Relaxed structures from a DFT study of the etch step (*O)2SiF2 + HF(g) + HF(g) → (*O)SiF3 + *OH + HF(g) (HF breaking the Si-O back bond, with a second HF as the proton's relay; once the site has reacted with 1 HF) on amorphous SiO2 with 1.4 free OH per nm²

They can include metastable forms, forms that only their symmetry keeps from distorting, and reference structures, such as a clean host or a free molecule. Many lattices were held, and may come from another functional. Learned potentials proposed many of the starting structures, and made any amorphous part.

A slab (3 F, 9 H, 57 O and 29 Si atoms), relaxed in r2SCAN+rVV10 with the first 34 atoms held:
98
Lattice="12.0481 0 0 -0.1842 12.0409 0 0 0 25" pbc="T T F"
H 6.495 8.504 6
H 1.397 2.37 6.221
H 5.891 4.253 6.189
H 11.44 11.547 6.235
O 0.269 11.591 6.618
O 0.771 2.226 6.933
O 8.161 3.645 7.092
H 10.633 4.226 7.212
Si 6.606 3.958 7.436
Si 6.571 8.685 7.449
Si 0.771 0.764 7.654
O 7.192 10.182 7.744
H 2.94 4.14 7.884
Si 9.444 3.98 8.027
O 5.941 2.668 8.148
O 7.549 7.546 8.092
O 5.076 8.57 8.086
O 2.237 0.405 8.21
O 6.488 5.182 8.481
O 9.145 0.083 8.704
O 11.695 0.874 8.784
O 9.067 5.368 8.81
O 3.884 10.753 8.875
O 9.703 2.679 8.951
Si 7.654 6.183 8.968
Si 7.948 10.878 9.001
Si 3.326 0.06 9.347
Si 10.2 1.178 9.301
Si 4.285 9.267 9.312
O 8.806 9.659 9.647
O 2.968 8.441 9.835
O 6.863 11.426 10.101
O 5.329 9.28 10.562
O 2.308 11.819 10.685
Si 2.931 4.274 9.359
O 2.941 5.872 9.495
O 4.482 1.154 9.656
Si 5.339 2.525 9.659
O 4.315 3.719 9.993
O 1.718 3.594 10.231
O 7.341 6.455 10.514
Si 2.84 7.028 10.592
O 6.521 2.669 10.785
O 10.347 1.051 10.883
Si 9.207 9.512 11.241
O 1.409 6.811 11.339
O 4.146 7.029 11.57
O 9.08 3.21 11.72
O 9.042 7.985 11.723
O 10.656 10.072 11.686
Si 7.087 11.547 11.68
Si 1.315 3.276 11.789
O 11.748 3.08 11.909
Si 5.03 8.366 11.909
O 7.954 0.932 12.044
Si 10.383 2.222 11.996
Si 7.61 2.52 11.973
Si 7.725 7.061 11.958
O 8.121 10.383 12.052
Si 2.066 0.255 12.191
O 2.064 1.901 12.265
O 6.456 7.911 12.504
O 0.37 11.822 12.549
O 5.792 11.552 12.639
O 1.697 4.596 12.7
H 8.642 5.208 12.789
Si 1.229 6.168 12.827
O 4.136 9.251 12.904
O 8.026 5.906 13.046
Si 11.404 10.643 13.023
O 2.905 11.612 13.265
O 10.193 1.445 13.379
O 7.189 2.984 13.46
O 11.795 6.2 13.516
O 0.28 9.425 13.578
O 2.054 7.261 13.725
Si 3.626 10.33 13.985
O 10.287 11.177 14.133
Si 9.305 0.328 14.236
O 7.737 11.408 14.35
Si 6.116 11.707 14.261
Si 1.342 8.553 14.462
O 6.103 1.138 14.896
O 2.527 9.559 14.923
O 4.924 10.783 14.875
Si 7.269 2.278 14.953
O 9.928 7.285 14.987
Si 11.425 6.665 15.054
F 7.569 8.35 15.052
O 8.696 1.505 15.25
O 0.406 7.82 15.578
Si 8.597 7.471 15.834
H 11.064 4.612 15.931
H 7.144 4.284 15.969
O 6.962 3.348 16.098
O 11.516 5.442 16.102
F 7.925 6.077 16.151
F 8.882 8.159 17.212

A slab (3 F, 9 H, 57 O and 29 Si atoms), relaxed in r2SCAN+rVV10 with the first 34 atoms held:
98
Lattice="12.0481 0 0 -0.1842 12.0409 0 0 0 25" pbc="T T F"
H 6.495 8.504 6
H 1.397 2.37 6.221
H 5.891 4.253 6.189
H 11.44 11.547 6.235
O 0.269 11.591 6.618
O 0.771 2.226 6.933
O 8.161 3.645 7.092
H 10.633 4.226 7.212
Si 6.606 3.958 7.436
Si 6.571 8.685 7.449
Si 0.771 0.764 7.654
O 7.192 10.182 7.744
H 2.94 4.14 7.884
Si 9.444 3.98 8.027
O 5.941 2.668 8.148
O 7.549 7.546 8.092
O 5.076 8.57 8.086
O 2.237 0.405 8.21
O 6.488 5.182 8.481
O 9.145 0.083 8.704
O 11.695 0.874 8.784
O 9.067 5.368 8.81
O 3.884 10.753 8.875
O 9.703 2.679 8.951
Si 7.654 6.183 8.968
Si 7.948 10.878 9.001
Si 3.326 0.06 9.347
Si 10.2 1.178 9.301
Si 4.285 9.267 9.312
O 8.806 9.659 9.647
O 2.968 8.441 9.835
O 6.863 11.426 10.101
O 5.329 9.28 10.562
O 2.308 11.819 10.685
Si 2.939 4.279 9.357
O 2.96 5.877 9.489
O 4.481 1.153 9.654
Si 5.336 2.523 9.653
O 4.32 3.72 9.995
O 1.726 3.605 10.23
O 7.337 6.445 10.521
Si 2.842 7.028 10.589
O 6.524 2.653 10.77
O 10.341 1.026 10.883
Si 9.208 9.509 11.243
O 1.405 6.808 11.319
O 4.141 7.034 11.577
O 9.087 3.179 11.653
O 9.036 7.987 11.738
O 10.659 10.067 11.678
Si 7.081 11.542 11.68
Si 1.315 3.283 11.784
Si 7.625 2.53 11.943
O 11.752 3.072 11.881
Si 5.024 8.373 11.912
Si 10.387 2.22 11.975
Si 7.729 7.054 11.966
O 7.921 0.934 12.101
O 8.132 10.397 12.055
Si 2.058 0.262 12.187
O 2.067 1.909 12.261
O 6.451 7.916 12.495
O 0.358 11.837 12.541
O 5.777 11.515 12.622
O 1.677 4.605 12.702
Si 1.211 6.182 12.811
O 4.135 9.256 12.913
Si 11.39 10.658 13.016
O 8.134 5.943 13.062
H 7.601 5.149 13.199
O 2.89 11.615 13.263
O 10.196 1.467 13.372
O 7.197 3.091 13.411
O 11.772 6.236 13.482
O 0.268 9.451 13.588
O 2.039 7.278 13.705
Si 3.614 10.338 13.988
O 10.255 11.197 14.107
Si 9.275 0.355 14.202
Si 6.095 11.723 14.238
O 7.711 11.424 14.367
Si 1.329 8.562 14.457
O 6.067 1.192 14.776
Si 7.23 2.325 14.893
O 2.518 9.562 14.925
O 4.905 10.817 14.879
Si 11.385 6.698 15.012
O 9.913 7.382 14.969
F 7.485 8.293 15.13
O 8.652 1.556 15.191
O 0.392 7.818 15.565
H 11.088 4.593 15.752
Si 8.584 7.437 15.838
O 6.848 3.362 16.045
O 11.413 5.45 16.037
H 7.255 4.231 16.112
F 7.997 5.988 16.089
F 8.845 8.055 17.253

A slab (3 F, 9 H, 57 O and 29 Si atoms), relaxed in r2SCAN+rVV10 with the first 34 atoms held:
98
Lattice="12.0481 0 0 -0.1842 12.0409 0 0 0 25" pbc="T T F"
H 6.495 8.504 6
H 1.397 2.37 6.221
H 5.891 4.253 6.189
H 11.44 11.547 6.235
O 0.269 11.591 6.618
O 0.771 2.226 6.933
O 8.161 3.645 7.092
H 10.633 4.226 7.212
Si 6.606 3.958 7.436
Si 6.571 8.685 7.449
Si 0.771 0.764 7.654
O 7.192 10.182 7.744
H 2.94 4.14 7.884
Si 9.444 3.98 8.027
O 5.941 2.668 8.148
O 7.549 7.546 8.092
O 5.076 8.57 8.086
O 2.237 0.405 8.21
O 6.488 5.182 8.481
O 9.145 0.083 8.704
O 11.695 0.874 8.784
O 9.067 5.368 8.81
O 3.884 10.753 8.875
O 9.703 2.679 8.951
Si 7.654 6.183 8.968
Si 7.948 10.878 9.001
Si 3.326 0.06 9.347
Si 10.2 1.178 9.301
Si 4.285 9.267 9.312
O 8.806 9.659 9.647
O 2.968 8.441 9.835
O 6.863 11.426 10.101
O 5.329 9.28 10.562
O 2.308 11.819 10.685
Si 2.932 4.28 9.358
O 2.952 5.877 9.492
O 4.481 1.153 9.655
Si 5.333 2.526 9.652
O 4.313 3.72 9.994
O 1.72 3.609 10.236
O 7.339 6.444 10.52
Si 2.838 7.03 10.591
O 6.518 2.67 10.771
O 10.339 1.019 10.882
Si 9.209 9.508 11.242
O 1.401 6.819 11.321
O 4.137 7.034 11.578
O 9.088 3.177 11.654
O 9.037 7.986 11.733
O 10.662 10.063 11.683
Si 7.084 11.544 11.678
Si 1.306 3.286 11.789
Si 7.624 2.534 11.937
O 11.747 3.058 11.884
Si 5.028 8.369 11.91
Si 10.382 2.211 11.976
Si 7.735 7.047 11.968
O 7.913 0.939 12.084
O 8.137 10.401 12.056
Si 2.061 0.266 12.188
O 2.069 1.913 12.264
O 6.451 7.902 12.49
O 0.36 11.84 12.541
O 5.784 11.518 12.63
O 1.646 4.614 12.707
Si 1.193 6.195 12.813
O 4.148 9.257 12.917
Si 11.404 10.651 13.015
O 8.156 5.934 13.053
H 7.569 5.205 13.285
O 2.893 11.615 13.264
O 10.182 1.448 13.368
O 7.205 3.075 13.415
O 11.748 6.294 13.463
O 0.297 9.451 13.577
O 2.046 7.269 13.71
Si 3.623 10.34 13.988
O 10.275 11.179 14.122
Si 9.297 0.335 14.22
Si 6.107 11.722 14.242
O 7.725 11.423 14.365
Si 1.346 8.559 14.457
O 6.098 1.19 14.803
O 9.908 7.636 14.824
Si 7.277 2.317 14.883
O 2.534 9.559 14.93
O 4.909 10.827 14.885
Si 11.303 6.808 14.96
F 7.476 8.549 14.98
O 8.681 1.533 15.226
O 0.393 7.824 15.559
Si 8.717 8.061 15.796
O 7.003 3.501 15.935
H 10.408 4.994 15.922
O 11.162 5.584 16.001
F 8.266 6.847 16.687
F 9.15 9.223 16.759
H 7.086 3.333 16.875

A slab (3 F, 9 H, 57 O and 29 Si atoms), relaxed in r2SCAN+rVV10 with the first 34 atoms held:
98
Lattice="12.0481 0 0 -0.1842 12.0409 0 0 0 25" pbc="T T F"
H 6.495 8.504 6
H 1.397 2.37 6.221
H 5.891 4.253 6.189
H 11.44 11.547 6.236
O 0.269 11.59 6.618
O 0.771 2.226 6.933
O 8.161 3.645 7.092
H 10.634 4.226 7.212
Si 6.606 3.958 7.436
Si 6.571 8.685 7.449
Si 0.771 0.764 7.654
O 7.192 10.182 7.744
H 2.94 4.14 7.884
Si 9.444 3.98 8.027
O 5.941 2.668 8.148
O 7.549 7.546 8.092
O 5.076 8.57 8.086
O 2.237 0.405 8.21
O 6.488 5.182 8.481
O 9.145 0.083 8.704
O 11.695 0.874 8.784
O 9.067 5.368 8.81
O 3.884 10.753 8.875
O 9.703 2.679 8.951
Si 7.654 6.183 8.968
Si 7.948 10.878 9
Si 3.326 0.06 9.346
Si 10.2 1.178 9.301
Si 4.285 9.267 9.312
O 8.806 9.659 9.647
O 2.968 8.441 9.835
O 6.863 11.426 10.101
O 5.329 9.28 10.562
O 2.308 11.819 10.685
Si 2.935 4.279 9.358
O 2.95 5.877 9.494
O 4.481 1.154 9.655
Si 5.336 2.525 9.654
O 4.317 3.721 9.995
O 1.723 3.604 10.233
O 7.338 6.446 10.521
Si 2.84 7.029 10.593
O 6.52 2.664 10.774
O 10.344 1.026 10.881
Si 9.209 9.511 11.242
O 1.405 6.814 11.33
O 4.141 7.034 11.577
O 9.088 3.179 11.654
O 9.037 7.989 11.738
O 10.662 10.064 11.681
Si 7.082 11.544 11.679
Si 1.313 3.281 11.787
Si 7.626 2.532 11.945
O 11.752 3.069 11.885
Si 5.027 8.372 11.912
Si 10.386 2.218 11.978
Si 7.732 7.054 11.966
O 7.917 0.937 12.091
O 8.137 10.401 12.054
Si 2.061 0.261 12.188
O 2.068 1.908 12.264
O 6.453 7.915 12.496
O 0.365 11.829 12.546
O 5.781 11.513 12.626
O 1.679 4.605 12.705
Si 1.216 6.182 12.82
O 4.138 9.255 12.915
Si 11.396 10.651 13.019
O 8.141 5.947 13.062
H 7.622 5.146 13.208
O 2.897 11.618 13.263
O 10.194 1.448 13.365
O 7.21 3.084 13.419
O 11.788 6.236 13.512
O 0.275 9.438 13.586
O 2.056 7.271 13.715
Si 3.623 10.342 13.987
O 10.269 11.184 14.12
Si 9.287 0.343 14.212
Si 6.105 11.723 14.24
O 7.72 11.417 14.364
Si 1.342 8.56 14.455
O 6.084 1.19 14.786
Si 7.254 2.318 14.901
O 2.527 9.564 14.926
O 4.911 10.819 14.881
Si 11.375 6.712 15.029
O 9.905 7.387 14.968
F 7.5 8.334 15.139
O 8.668 1.538 15.204
O 0.412 7.817 15.572
Si 8.578 7.447 15.841
O 6.876 3.36 16.052
H 7.343 4.196 16.143
O 11.238 5.468 16.052
F 7.955 6.014 16.083
H -0.028 5.09 16.458
F 8.855 8.048 17.262

A slab (3 F, 9 H, 57 O and 29 Si atoms), relaxed in r2SCAN+rVV10 with the first 34 atoms held:
98
Lattice="12.0481 0 0 -0.1842 12.0409 0 0 0 25" pbc="T T F"
H 6.495 8.504 6
H 1.397 2.37 6.221
H 5.891 4.253 6.189
H 11.44 11.547 6.235
O 0.269 11.591 6.618
O 0.771 2.226 6.933
O 8.161 3.645 7.092
H 10.633 4.226 7.212
Si 6.606 3.958 7.436
Si 6.571 8.685 7.449
Si 0.771 0.764 7.654
O 7.192 10.182 7.744
H 2.94 4.14 7.884
Si 9.444 3.98 8.027
O 5.941 2.668 8.148
O 7.549 7.546 8.092
O 5.076 8.57 8.086
O 2.237 0.405 8.21
O 6.488 5.182 8.481
O 9.145 0.083 8.704
O 11.695 0.874 8.784
O 9.067 5.368 8.81
O 3.884 10.753 8.875
O 9.703 2.679 8.951
Si 7.654 6.183 8.968
Si 7.948 10.878 9.001
Si 3.326 0.06 9.347
Si 10.2 1.178 9.301
Si 4.285 9.267 9.312
O 8.806 9.659 9.647
O 2.968 8.441 9.835
O 6.863 11.426 10.101
O 5.329 9.28 10.562
O 2.308 11.819 10.685
Si 2.918 4.268 9.362
O 2.925 5.867 9.499
O 4.486 1.153 9.657
Si 5.341 2.53 9.668
O 4.306 3.718 9.992
O 1.706 3.582 10.235
O 7.343 6.447 10.528
Si 2.843 7.025 10.596
O 6.503 2.687 10.819
O 10.314 1.013 10.881
Si 9.26 9.525 11.222
O 1.427 6.82 11.363
O 4.17 7.02 11.553
O 9.068 3.154 11.729
O 9.048 8.002 11.703
O 10.724 10.041 11.65
Si 7.099 11.526 11.675
Si 1.3 3.256 11.795
O 11.74 3.013 11.918
Si 7.711 7.131 11.934
Si 5 8.386 11.902
Si 10.362 2.174 12.009
Si 7.59 2.531 12.02
O 8.225 10.447 12.036
O 7.856 0.928 12.118
Si 2.077 0.252 12.198
O 2.08 1.896 12.27
O 6.452 8.003 12.493
O 5.813 11.363 12.625
O 0.381 11.82 12.559
O 1.67 4.582 12.7
Si 1.222 6.159 12.843
O 4.055 9.226 12.883
Si 11.443 10.609 13.007
O 7.953 6.028 13.095
O 2.914 11.607 13.278
O 10.166 1.352 13.37
O 7.203 2.994 13.531
O 11.785 6.227 13.499
O 0.344 9.402 13.531
O 2.072 7.219 13.763
Si 3.605 10.305 13.993
O 10.31 11.093 14.13
Si 9.307 0.23 14.235
Si 6.134 11.572 14.235
O 7.751 11.279 14.377
Si 1.357 8.526 14.466
Si 7.487 6.053 14.624
O 9.905 7.533 14.704
O 6.093 1.032 14.767
F 6.068 5.379 14.783
O 4.929 10.687 14.876
Si 7.258 2.155 14.961
Si 11.321 6.777 14.985
O 2.524 9.541 14.951
O 8.681 1.392 15.259
F 7.299 7.474 15.268
H 9.652 8.249 15.293
F 8.49 5.212 15.493
O 0.379 7.843 15.57
H 6.229 3.721 16.142
H 10.443 5.05 16.082
O 11.244 5.58 16.058
O 6.942 3.083 16.229
